Relaxed structures: Pt3Al on amorphous ZrO2

The learned potential PET-MAD made the oxide and the electrode by melting and quenching. DFT then relaxed the atoms toward forces of 0.1 eV/Å.

A periodic stack of oxide and electrode (Al20O84Pt59Zr42), relaxed in r2SCAN:
205
Lattice="10.5 0 0 0 10.5 0 0 0 26.2319" pbc="T T T"
Zr 2.134 2.438 0.08
Zr 2.094 8.064 0.13
Zr 9.809 0.251 0.19
O 0.478 9.14 0.285
Zr 7.595 2.928 0.507
O 3.39 4.026 0.602
Zr 9.923 5.578 0.559
O 1.147 6.478 1.018
O 3.48 1.244 1.141
O 0.875 3.892 1.095
O 3.825 6.516 1.093
O 5.86 9.639 1.085
O 6.459 7.121 1.342
O 0.849 1.264 1.368
O 3.211 9.093 1.377
O 6.075 4.334 1.517
O 8.537 9.278 1.454
O 6.155 1.712 1.595
O 8.716 1.437 1.676
O 8.766 4.269 1.672
Zr 2.417 5.153 2.057
O 9.271 6.705 2.164
Zr 4.766 8.024 2.293
Zr 7.211 0.022 2.433
Zr 2.437 0.355 2.638
Zr 10.41 2.743 2.722
Zr 7.425 5.831 2.68
Zr 5.514 3.039 3.204
O 3.728 4.149 3.329
Zr 9.648 8.336 3.296
O 1.016 9.302 3.301
O 2.926 6.712 3.515
O 1.605 1.963 3.645
O 0.73 4.534 3.559
O 5.587 6.515 3.614
O 6.012 9.158 3.684
O 4.034 1.506 3.783
O 3.594 9.539 3.792
O 7.078 4.162 3.905
O 8.591 9.935 3.952
O 6.524 1.229 4.159
O 8.028 7.223 4.218
O 9.32 2.274 4.307
O 0.384 7.252 4.833
Zr 2.232 8.294 4.782
Zr 4.942 0.119 5.008
Zr 4.219 5.63 4.966
Zr 2.933 2.764 5.17
O 5.019 3.632 5.306
Zr 6.429 7.769 5.32
Zr 8.405 0.933 5.361
Zr 0.388 5.313 5.42
O 4.191 7.675 5.591
O 2.475 4.768 5.651
O 9.055 4.777 5.69
Zr 7.203 4.194 6.07
O 6.026 5.865 6.086
O 2.184 9.766 6.088
O 6.5 9.79 6.225
O 1.42 2.292 6.305
O 9.804 0.119 6.425
O 4.091 1.347 6.458
O 7.319 2.176 6.638
Zr 1.079 0.526 7.106
Pt 7.188 6.956 7.82
Al 6.861 9.384 7.968
Pt 1.404 5.067 8.087
Al 4.154 1.591 8.252
Al 7.533 2.132 8.42
Pt 3.67 6.729 8.597
Pt 9.235 8.225 8.646
Pt 7.801 4.486 8.826
Pt 10.079 3.028 8.899
Pt 3.683 3.973 8.912
Pt 1.267 7.618 8.889
Al 9.857 5.771 9.162
Pt 3.26 9.889 9.269
Pt 8.523 0.206 9.442
Al 5.632 5.525 9.417
Pt 0.548 10.142 9.547
Pt 5.797 0.366 9.636
Pt 2.023 1.944 9.551
Pt 5.517 8.192 9.822
Pt 5.898 3.063 10.266
Al 7.866 8.482 10.731
Al 2.687 6.498 10.837
Pt 0.949 4.549 10.858
Al 10.445 1.674 10.969
Pt 7.559 6.056 11.036
Pt 10.167 7.146 11.207
Pt 8.714 3.466 11.33
Al 7.519 1.2 11.432
Al 3.453 3.317 11.353
Pt 1.86 8.837 11.434
Al 4.32 9.559 11.607
Pt 4.992 5.459 11.817
Pt 9.583 9.734 11.964
Pt 4.931 1.366 12.231
Pt 2.102 1.4 12.317
Pt 6.249 7.944 12.591
Pt 2.499 5.075 13.024
Pt 3.64 7.583 13.074
Pt 10.101 5.195 13.175
Pt 9.8 1.484 13.325
Al 1.094 7.269 13.384
Pt 7.263 2.544 13.457
Pt 7.281 5.16 13.5
Pt 7.251 10.323 13.526
Pt 8.804 7.651 13.616
Pt 4.751 3.566 13.801
Pt 1.199 9.805 13.857
Pt 4.684 9.836 14.175
Pt 1.102 3.226 14.299
Pt 3.065 1.508 14.849
Al 9.328 9.769 14.784
Al 9.069 3.5 14.863
Pt 5.168 5.981 14.887
Al 5.735 1.477 15.102
Pt 6.746 8.156 15.226
Pt 2.688 6.613 15.446
Al 3.22 4.196 15.589
Al 0.591 5.225 15.72
Pt 8.704 5.845 15.655
Pt 0.342 7.861 15.67
Pt 0.506 0.958 15.919
Pt 6.557 3.78 15.925
Pt 8.339 1.282 15.992
Pt 2.7 9.523 16.03
Pt 4.529 0.615 16.999
Pt 4.729 7.893 17.002
Pt 10.038 3.222 17.102
Al 2.187 2.077 17.288
Pt 9.34 9.361 17.313
Pt 6.77 9.916 17.41
Pt 4.348 3.3 17.542
Pt 1.88 4.534 17.707
Pt 7.332 7.301 17.695
Pt 10 6.468 17.828
Al 5.362 5.588 17.934
Pt 2.013 7.777 17.855
Al 1.125 10.067 17.899
Pt 6.749 2.107 18.026
Pt 7.802 4.656 18.031
O 1.825 0.992 18.837
O 4.993 5.474 19.816
O 10.337 6.862 19.808
O 2.733 7.397 19.768
O 7.313 1.22 19.95
Zr 7.102 9.405 19.985
O 1.867 4.403 20.148
O 5.021 10.079 20.097
O 10.269 2.772 20.282
Zr 1.719 2.333 20.37
O 8.472 4.538 20.411
O 6.757 7.578 20.641
Zr 10.414 5.06 20.758
Zr 6.79 5.639 20.8
Zr 3.253 5.798 20.845
Zr 3.457 9.011 20.772
O 8.892 9.276 21.036
Zr 5.482 1.371 21.131
O 3.64 2.284 21.071
Zr 8.449 2.494 21.113
O 1.503 9.544 21.208
O 6.485 3.22 21.421
Zr 10.495 8.114 21.361
O 1.406 6.51 21.945
O 4.116 7.436 21.986
O 6.757 10.417 22.033
O 9.331 6.452 22.192
O 1.596 1.706 22.457
O 0.4 4.117 22.481
O 9.316 1.209 22.574
O 3.159 4.675 22.56
O 3.618 9.923 22.589
O 6.644 5.479 22.803
O 5.193 1.907 23.072
O 8.463 3.491 23.116
Zr 8.364 9.854 23.091
Zr 3.365 2.751 23.227
O 10.428 9.088 23.259
Zr 1.608 10.275 23.322
Zr 6.449 3.479 23.629
Zr 1.555 5.453 23.69
Zr 10.252 2.632 23.818
O 7.638 8.048 23.781
Zr 8.312 6.11 23.911
Zr 4.264 8.238 23.901
O 1.727 3.48 24.544
O 4.686 4.112 24.5
O 10.247 5.388 24.741
O 2.764 6.768 24.696
O 2.652 9.237 24.754
O 5.482 9.644 24.817
O 0.662 0.93 24.852
O 3.414 1.504 24.9
O 5.516 7.071 25.12
O 8.289 10.149 25.175
O 6.45 2.018 25.289
O 7.195 4.593 25.327
O 9.29 2.492 25.625
O 8.535 6.879 25.855
Zr 7.127 8.403 25.909
Zr 5.042 0.741 25.979
Zr 5.072 5.283 26.114

A periodic stack of oxide and electrode (Al20O84Pt59Zr42), relaxed in r2SCAN:
205
Lattice="10.5 0 0 0 10.5 0 0 0 26.2955" pbc="T T T"
Zr 6.557 8.428 0.016
Zr 7.766 1.77 0.344
Zr 4.019 10.424 0.307
Zr 3.599 3.308 0.599
O 0.134 5.213 0.616
O 6.898 10.426 0.821
O 7.204 3.719 0.942
O 5.834 6.605 1.109
Zr 9.724 6.83 1.117
O 1.724 2.56 1.228
O 4.798 8.837 1.245
O 9.59 2.644 1.338
O 2.211 10.164 1.268
O 8.026 8.254 1.579
O 4.538 1.561 1.716
O 2.264 7.412 1.713
O 3.919 4.783 1.947
O 10.354 10.452 1.949
Zr 4.155 7.133 2.268
O 8.564 5.614 2.428
Zr 8.303 9.993 2.446
O 7.627 1.579 2.524
Zr 0.77 1.817 2.785
Zr 8.148 3.607 2.817
Zr 1.482 8.872 2.85
O 10.21 7.675 3.043
Zr 5.631 1.274 3.479
O 3.452 8.681 3.599
O 6.603 9.983 3.651
O 9.984 3.058 3.782
O 6.071 3.304 3.757
O 2.378 2.879 3.917
O 1.422 0.228 4.009
Zr 3.846 4.445 3.958
O 5.088 6.242 4.018
O 2.484 5.832 4.231
Zr 8.872 6.532 4.204
O 9.123 10.213 4.422
O 8.154 4.529 4.718
O 4.084 0.827 4.811
O 7.547 7.697 5.085
O 1.326 8.495 5.255
O 10.268 5.869 5.446
O 6.781 1.359 5.507
Zr 3.506 9.433 5.45
Zr 7.351 9.933 5.631
O 4.344 3.442 5.699
Zr 10.102 3.723 5.717
Zr 0.243 10.274 5.735
Zr 2.682 2.188 5.842
Zr 5.692 6.985 5.833
O 5.472 9.1 5.839
O 0.475 1.808 5.906
Zr 6.63 3.466 5.931
Zr 1.701 6.434 5.96
O 3.61 7.318 6.197
O 1.61 4.182 6.25
O 6.235 5.27 6.585
O 2.298 0.151 6.672
O 9.093 9.539 6.839
O 8.552 3.327 6.872
Al 9.117 8.356 8.159
Pt 5.93 1.044 8.302
Pt 1.83 4.698 8.318
Pt 3.755 6.726 8.257
Al 2.628 0.253 8.485
Pt 4.509 9.234 8.55
Pt 3.816 2.688 8.582
Pt 0.848 7.287 8.571
Pt 6.73 7.405 8.565
Pt 9.245 3.404 8.844
Pt 6.457 3.544 8.944
Pt 1.225 2.176 9.008
Pt 8.477 0.899 9.49
Pt 8.999 6.215 9.46
Pt 0.394 10.132 9.475
Al 6.658 9.627 9.612
Al 4.699 4.892 9.896
Pt 2.515 8.659 10.319
Al 0.322 4.746 10.381
Pt 2.509 5.896 10.538
Pt 4.614 0.776 10.594
Pt 4.921 7.4 10.624
Pt 8.781 8.793 10.593
Al 7.823 3.148 10.934
Pt 6.976 5.535 11.05
Pt 2.842 3.224 11.062
Pt 10.179 2.475 11.189
Pt 0.18 7.091 11.563
Al 8.553 0.331 11.943
Al 0.914 9.664 11.9
Pt 5.475 3.341 11.969
Pt 6.468 9.199 12.039
Al 3.972 9.294 12.221
Pt 2.712 0.939 12.51
Pt 9.453 4.616 12.692
Al 5.468 1.019 12.911
Al 3.563 4.865 12.889
Pt 2.632 7.196 12.868
Pt 8.234 7.192 12.973
Pt 5.413 6.785 13.149
Pt 7.834 2.291 13.323
Pt 0.008 0.963 13.365
Pt 1.433 3.293 13.473
Al 7.025 4.854 13.575
Al 0.383 6.336 13.841
Pt 10.361 8.85 14.02
Pt 7.88 9.788 14.196
Pt 3.977 2.706 14.275
Pt 2.463 9.457 14.449
Pt 5.217 9.397 14.504
Al 9.992 3.387 14.981
Pt 2.309 5.441 15.124
Pt 6.166 1.293 15.249
Pt 5.102 5.028 15.224
Al 3.998 7.33 15.18
Pt 8.953 5.593 15.275
Pt 6.904 7.361 15.457
Pt 8.967 1.328 15.728
Pt 1.412 1.505 15.675
Al 3.771 0.625 15.777
Pt 7.27 3.538 15.806
Pt 0.391 7.199 16.155
Al 0.799 9.631 16.363
Pt 8.901 8.963 16.515
Pt 3.028 3.373 16.823
Pt 0.459 4.76 17.144
Pt 2.749 8.065 17.111
Pt 4.996 9.478 17.429
Pt 5.14 6.847 17.527
Pt 7.257 0.291 17.644
Pt 7.731 5.558 17.636
Pt 4.943 1.612 17.694
Pt 5.362 4.253 17.707
Al 2.76 5.667 17.767
Pt 2.404 0.244 17.927
Pt 9.071 3.152 17.882
Pt 10.004 0.529 17.992
Al 7.212 8.117 18.059
Al 1.152 2.514 18.152
O 2.447 5.784 19.542
O 5.161 4.114 19.738
O 7.634 8.379 19.768
O 2.888 9.621 19.81
O 1.116 2.973 19.911
O 7.814 1.982 20.138
Zr 0.462 5.076 20.054
O 9.898 6.655 20.088
Zr 7.555 10.397 20.227
O 9.8 0.015 20.284
Zr 3.166 7.639 20.446
Zr 9.848 2.148 20.537
O 3.618 2.226 20.555
Zr 6.767 3.637 20.79
O 5.728 10.266 20.909
Zr 3.84 0.38 21.076
Zr 3.49 4.145 21.071
Zr 8.331 7.092 21.227
O 9.465 4.019 21.29
O 4.326 6.279 21.298
O 7.192 5.431 21.491
O 1.7 8.162 21.748
O 1.658 5.07 21.764
Zr 0.338 9.811 21.89
O 9.41 8.469 22.219
O 5.191 4.006 22.269
O 4.113 8.863 22.315
O 7.713 0.06 22.398
O 2.139 0.267 22.365
O 10.148 1.429 22.431
O 6.594 7.83 22.361
O 7.393 2.744 22.637
O 4.673 1.069 23.01
Zr 5.626 6.178 23.003
O 2.918 3.341 23.104
O 8.939 6.261 23.156
Zr 6.023 9.649 23.178
Zr 8.754 4.256 23.304
Zr 2.692 8.303 23.687
Zr 1.903 5.193 23.834
O 3.575 6.483 23.805
Zr 8.797 0.885 23.919
Zr 2.56 1.539 23.898
Zr 5.599 2.752 23.933
O 10.418 9.826 23.978
O 6.882 4.714 24.107
O 1.056 7.115 24.097
O 0.11 4.378 24.153
Zr 9.437 7.863 24.302
O 7.745 9.081 24.581
O 6.817 1.394 24.814
O 5.898 6.956 24.871
O 8.909 2.836 24.963
O 5.129 9.534 25.038
O 2.503 9.868 25.042
O 0.982 1.6 25.111
O 3.918 1.719 25.43
O 5.052 3.986 25.577
O 2.282 4.14 25.583
O 9.194 0.491 25.944
O 8.347 6.611 25.852
Zr 0.264 3.429 26.072
Zr 6.602 5.333 26.092
Zr 0.608 10.255 26.133
O 10.408 8.35 26.194

A periodic stack of oxide and electrode (Al20O84Pt59Zr42), relaxed in r2SCAN:
205
Lattice="10.5 0 0 0 10.5 0 0 0 26.1126" pbc="T T T"
Zr 8.352 9.217 0.081
Zr 8.206 2.385 0.245
Zr 2.335 5.595 0.216
Zr 6.579 6.127 0.168
O 0.904 0.861 0.553
O 4.519 6.545 0.62
Zr 2.412 2.277 0.73
O 6.283 1.533 0.762
O 6.851 4.172 1.036
O 8.625 0.523 1.073
O 2.368 7.628 1.15
O 8.281 6.581 1.219
O 6.745 8.913 1.414
O 0.606 5.767 1.565
Zr 5.264 3.216 1.813
O 2.935 4.103 1.761
O 3.874 1.278 1.897
O 9.334 2.763 1.927
O 9.584 8.869 1.972
Zr 9.321 4.871 2.066
Zr 5.728 0.028 2.244
Zr 10.237 0.683 2.325
O 1.464 1.992 2.727
O 6.19 6.625 2.723
Zr 4.223 7.203 2.659
Zr 0.785 7.676 2.673
O 4.128 9.177 2.679
Zr 7.855 7.905 2.914
O 1.271 9.784 2.976
O 6.081 1.929 3.168
O 2.517 6.281 3.407
O 9.584 6.743 3.477
Zr 2.827 0.529 3.567
O 5.057 4.268 3.611
Zr 2.074 3.98 3.709
O 7.918 4.495 3.727
O 7.181 9.802 3.653
O 0.073 4.093 3.788
O 9.654 1.033 4.325
O 3.268 2.487 4.36
O 4.713 0.319 4.549
Zr 6.356 5.596 4.659
O 4.598 6.858 4.76
O 0.974 7.617 4.846
O 7.587 7.276 4.932
Zr 5.262 2.55 4.979
Zr 9.092 3.244 4.967
O 2.21 0.096 5.541
O 7.41 1.952 5.473
Zr 2.698 6.725 5.528
Zr 7.675 10.439 5.467
O 2.321 4.771 5.627
Zr 9.576 7.136 5.608
O 9.381 9.279 5.638
O 9.086 5.1 5.988
Zr 0.314 0.376 6.071
O 5.949 4.199 6.064
O 0.073 2.395 6.249
O 6.169 9.643 6.516
Zr 4.217 10.178 6.471
O 4.383 1.727 6.741
O 3.26 8.325 6.774
Pt 1.991 5.022 7.773
Pt 8.767 5.232 8.059
Pt 0.296 7.146 8.11
Pt 8.675 0.829 8.213
Pt 5.908 3.933 8.193
Pt 0.075 2.82 8.328
Al 2.616 8.284 8.417
Al 4.144 2.076 8.461
Pt 6.388 6.564 8.493
Pt 6.926 9.286 8.601
Pt 0.267 9.718 8.565
Al 4.04 5.342 8.996
Al 8.159 3.117 9.11
Pt 2.014 1.066 9.202
Al 8.543 7.504 9.234
Pt 4.35 10.137 9.286
Pt 6.37 1.397 9.487
Al 0.13 4.941 9.674
Pt 4.506 7.56 10.114
Pt 2.078 6.328 10.252
Al 8.719 9.989 10.3
Pt 2.069 3.427 10.402
Pt 4.755 3.492 10.627
Pt 2.148 9.147 10.636
Al 6.2 5.608 10.79
Pt 9.899 2.831 10.961
Pt 8.649 5.664 10.973
Pt 10.245 7.979 11.037
Pt 6.383 9.198 11.226
Pt 7.269 3.19 11.375
Pt 0.177 0.212 11.721
Pt 2.74 1.071 11.873
Pt 5.375 1.062 11.969
Al 3.34 5.025 12.024
Al 4.009 9.289 12.246
Pt 0.623 5.069 12.341
Pt 8.07 0.63 12.362
Pt 5.001 6.829 12.713
Pt 2.13 7.436 12.725
Pt 8.113 7.87 12.741
Al 1.016 2.637 12.782
Pt 7.136 5.181 13.243
Pt 4.834 3.348 13.466
Pt 8.859 3.026 13.562
Al 10.367 8.834 13.568
Pt 5.778 9.153 13.993
Pt 2.333 9.877 14.12
Pt 9.513 6.048 14.227
Pt 2.713 5.115 14.341
Pt 0.023 0.916 14.354
Pt 6.408 1.265 14.373
Pt 2.71 2.087 14.486
Al 3.702 7.722 14.761
Al 7.174 7.214 14.923
Pt 8.356 9.688 14.884
Pt 0.515 3.758 14.981
Al 6.755 3.538 15.202
Pt 5.265 5.671 15.211
Pt 1.132 7.367 15.294
Al 4.348 0.32 15.382
Pt 8.449 1.771 16.093
Pt 0.123 9.596 16.632
Pt 3.074 9.125 16.758
Pt 6.052 9.136 16.795
Pt 0.532 1.852 16.924
Pt 7.548 5.118 16.871
Pt 10.223 5.558 16.877
Pt 3.236 6.408 16.927
Pt 8.537 7.7 16.854
Pt 5.887 1.686 17.032
Pt 3.226 1.777 17.145
Pt 4.686 4.145 17.373
Pt 1.982 4.154 17.536
Al 5.736 6.755 17.508
Al 8.301 10.191 17.504
Al 9.268 3.386 17.738
Al 0.915 7.507 17.872
Pt 1.778 0.169 18.555
Pt 4.394 10.112 18.714
O 8.219 0.111 19.241
O 8.325 3.026 19.235
O 5.819 6.653 19.285
Zr 6.783 1.64 19.433
O 1.36 7.274 19.563
O 5.245 2.805 20.244
Zr 5.16 4.851 20.154
O 8.081 8.118 20.164
O 0.722 10.118 20.248
Zr 1.379 5.081 20.288
Zr 6.032 8.444 20.28
O 5.682 0.084 20.413
O 0.576 3.174 20.485
O 3.327 5.564 20.483
Zr 2.487 8.772 20.632
O 9.867 5.389 20.758
Zr 9.269 9.768 20.909
Zr 9.075 3.462 21.075
O 7.283 4.872 21.238
O 4.285 7.979 21.236
Zr 1.196 1.385 21.469
O 9.487 1.401 21.485
O 2.904 0.066 21.605
Zr 8.491 6.668 21.626
Zr 4.528 1.343 21.73
O 2.911 2.581 21.704
O 7.111 2.2 21.83
O 9.951 8.085 21.811
O 4.943 5 22.227
O 6.644 7.553 22.179
O 1.994 7.726 22.353
O 7.802 9.913 22.35
O 1.779 4.936 22.505
Zr 3.533 6.403 22.721
O 0.283 10.275 22.828
O 8.873 3.722 23.11
Zr 6.53 3.964 23.09
O 5.175 0.146 23.306
Zr 8.229 1.186 23.297
O 0.984 2.31 23.341
O 4.758 2.695 23.396
O 9.405 6.38 23.512
Zr 2.77 3.41 23.653
Zr 0.376 7.989 23.666
Zr 6.275 8.891 23.656
O 4.447 7.841 24.075
Zr 10.247 4.694 24.367
O 6.985 2.421 24.525
O 3.383 5.303 24.502
Zr 0.859 0.551 24.618
O 6.638 5.234 24.552
O 1.971 9.204 24.738
O 7.287 10.384 24.824
O 2.818 1.429 24.897
O 9.476 1.585 24.879
O 0.986 6.395 24.956
O 9.946 9.18 25.024
Zr 5.169 1.344 25.079
O 7.142 7.824 25.149
O 1.505 3.795 25.521
Zr 3.512 8.571 25.723
O 9.231 4.321 25.983
O 4.306 3.003 26.059
O 4.71 10.046 26.086

A periodic stack of oxide and electrode (Al20O84Pt59Zr42), relaxed in r2SCAN:
205
Lattice="10.5 0 0 0 10.5 0 0 0 26.3448" pbc="T T T"
O 4.649 2.575 0.053
Zr 9.058 9.105 0.327
Zr 7.119 5.752 0.35
Zr 3.775 7.529 0.45
O 5.073 9.109 0.55
O 2.751 0.548 0.636
Zr 10.004 4.022 0.635
O 8.641 2.287 0.732
O 1.261 2.769 0.869
O 0.885 5.355 1.049
Zr 6.565 2.385 1.072
O 7.553 7.776 1.107
O 2.093 8.414 1.095
O 0.106 0.06 1.196
O 5.332 6.389 1.185
O 10.029 7.907 1.618
O 5.483 0.822 1.732
O 6.401 4.289 1.819
O 8.613 5.339 1.857
O 8.052 10.178 1.907
O 3.395 3.987 1.96
Zr 1.184 6.862 2.331
Zr 6.151 9.453 2.338
Zr 2.083 10.153 2.377
Zr 9.354 1.189 2.633
O 3.35 6.914 2.626
O 9.959 3.251 2.744
Zr 4.635 5.267 2.798
Zr 1.673 3.086 3.009
Zr 8.543 7.287 2.969
O 7.477 2.127 3.136
O 3.183 1.642 3.285
O 3.992 9.547 3.263
O 0.815 0.982 3.425
Zr 7.867 4.128 3.481
O 1.718 5.045 3.625
O 6.401 7.783 3.581
O 1.584 8.678 3.741
O 10.359 6.776 3.836
O 5.837 4.298 4.138
O 6.289 10.455 4.257
O 8.102 5.868 4.458
O 8.699 8.674 4.454
Zr 4.294 0.722 4.603
Zr 3.366 7.841 4.579
O 9.232 1.078 4.758
O 3.974 5.796 4.871
O 1.258 3.015 5.088
Zr 7.344 1.364 5.446
Zr 0.685 1.063 5.625
O 5.389 2.164 5.617
O 7.875 3.528 5.565
Zr 1.781 5.052 5.608
Zr 10.346 7.839 5.609
Zr 6.917 8.24 5.577
O 2.651 0.337 5.701
O 1.895 7.156 5.838
O 4.787 8.599 5.79
Zr 5.261 4.396 6.038
O 10.373 5.575 6.236
O 0.14 9.696 6.337
O 6.364 6.131 6.352
O 3.31 4.007 6.591
Zr 8.369 5.345 6.557
O 8.583 7.452 6.626
O 7.063 10.082 6.637
Pt 2.8 0.661 7.907
Pt 4.327 8.754 7.871
Al 2.617 3.265 8.038
Pt 8.066 1.943 8.249
Pt 0.327 2.035 8.281
Al 6.514 10.188 8.333
Pt 0.679 4.9 8.523
Pt 10.469 9.877 8.469
Pt 5.329 1.86 8.632
Pt 6.645 4.192 8.716
Pt 6.107 6.882 8.805
Al 2.112 9.026 9.069
Pt 8.227 8.653 9.231
Pt 8.619 5.9 9.31
Al 9.373 3.609 9.582
Pt 4.085 4.71 9.649
Pt 0.346 7.295 9.71
Al 4.01 7.143 9.953
Al 8.928 0.64 10.129
Pt 3.06 2.071 10.169
Pt 4.302 9.963 10.186
Al 1.706 4.111 10.545
Al 5.576 3.088 10.823
Al 6.358 8.384 10.775
Pt 6.546 0.689 10.936
Pt 0.014 9.597 11.207
Pt 0.317 1.992 11.258
Pt 6.733 5.334 11.399
Pt 2.438 8.264 11.404
Al 2.191 0.255 11.64
Pt 8.05 2.907 11.565
Pt 8.658 7.469 11.726
Pt 10.182 4.68 11.824
Pt 2.734 5.55 12.219
Al 0.594 6.994 12.324
Pt 4.719 7.506 12.446
Pt 3.821 2.934 12.606
Pt 8.866 0.574 12.836
Pt 4.309 0.106 12.912
Pt 6.771 9.403 12.973
Al 5.069 5.042 13.167
Al 6.238 1.755 13.257
Al 9.803 2.832 13.534
Pt 1.249 1.196 13.727
Pt 6.908 6.897 13.848
Pt 1.005 9.037 13.76
Pt 7.609 4.334 13.876
Al 9.02 8.734 13.979
Pt 9.555 6.223 14.086
Pt 1.499 3.912 14.153
Pt 1.801 6.535 14.608
Al 4.995 8.702 14.758
Al 3.274 2.043 14.896
Pt 5.288 3.388 15.035
Pt 7.872 1.889 15.09
Pt 4.453 6.31 15.245
Pt 2.937 10.156 15.316
Pt 5.565 0.546 15.394
Pt 9.923 0.164 15.51
Pt 9.606 3.97 15.74
Pt 7.762 5.946 16.282
Pt 1.193 2.16 16.423
Pt 8.806 8.337 16.42
Pt 3.084 4.155 16.452
Al 10.336 6.255 16.526
Pt 0.989 8.504 16.481
Pt 6.196 8.107 16.834
Pt 3.569 8.254 17.046
Pt 5.569 4.93 17.286
Pt 6.07 2.301 17.518
Pt 7.415 10.417 17.465
Pt 9 2.088 17.556
Pt 2.01 6.224 17.555
Pt 2.171 0.116 17.938
Al 3.517 2.286 17.959
Al 7.873 4.203 17.999
Pt 4.814 10.42 17.985
Pt 0.24 4.189 18.062
Pt 10.072 10.194 18.062
O 7.816 5.011 19.585
O 3.043 2.666 19.676
O 4.013 5.49 19.956
O 10.238 9.462 19.974
Zr 2.234 4.559 20.13
O 0.182 4.769 20.101
O 5.725 7.411 20.127
O 1.867 6.797 20.219
Zr 3.326 0.751 20.491
Zr 5.99 5.272 20.521
O 7.786 0.099 20.578
O 8.498 2.52 20.785
Zr 6.343 9.221 20.769
O 2.615 9.29 20.914
O 5.276 0.492 21.039
Zr 3.742 7.335 20.959
Zr 9.731 0.699 21.075
O 5.693 3.369 21.076
Zr 9.044 4.378 21.149
Zr 0.732 8.198 21.165
Zr 6.787 1.795 21.575
O 0.45 2.218 21.693
O 7.338 5.256 22.136
O 2.295 4.501 22.15
O 4.798 8.722 22.189
O 2.896 0.946 22.375
O 4.748 6.05 22.405
O 0.188 9.877 22.402
O 9.861 7.364 22.481
O 7.341 8.62 22.467
O 2.284 7.548 22.706
O 8.479 0.739 22.918
O 9.885 4.502 22.972
Zr 3.004 9.623 23.244
Zr 1.102 3.263 23.259
O 6.982 2.713 23.379
Zr 9.079 9.2 23.535
Zr 6.165 4.575 23.78
Zr 3.207 5.965 23.869
Zr 5.94 8.356 24.027
Zr 10.178 6.162 24.198
O 4.26 4.252 24.302
O 4.775 10.171 24.293
O 1.367 5.143 24.486
O 3.95 7.773 24.681
O 1.823 10.092 24.713
Zr 8.269 1.825 24.775
O 2.22 2.418 24.787
O 6.428 6.424 24.787
O 10.177 2.721 25.001
O 9.941 8.03 25.039
O 7.532 9.055 25.007
O 9.55 0.148 25.193
O 6.962 3.929 25.624
O 9.088 5.419 25.661
Zr 0.962 0.999 25.818
O 6.691 1.112 25.753
O 3.22 5.75 26.018
Zr 4.607 0.522 26.128
Zr 3.049 3.719 26.209
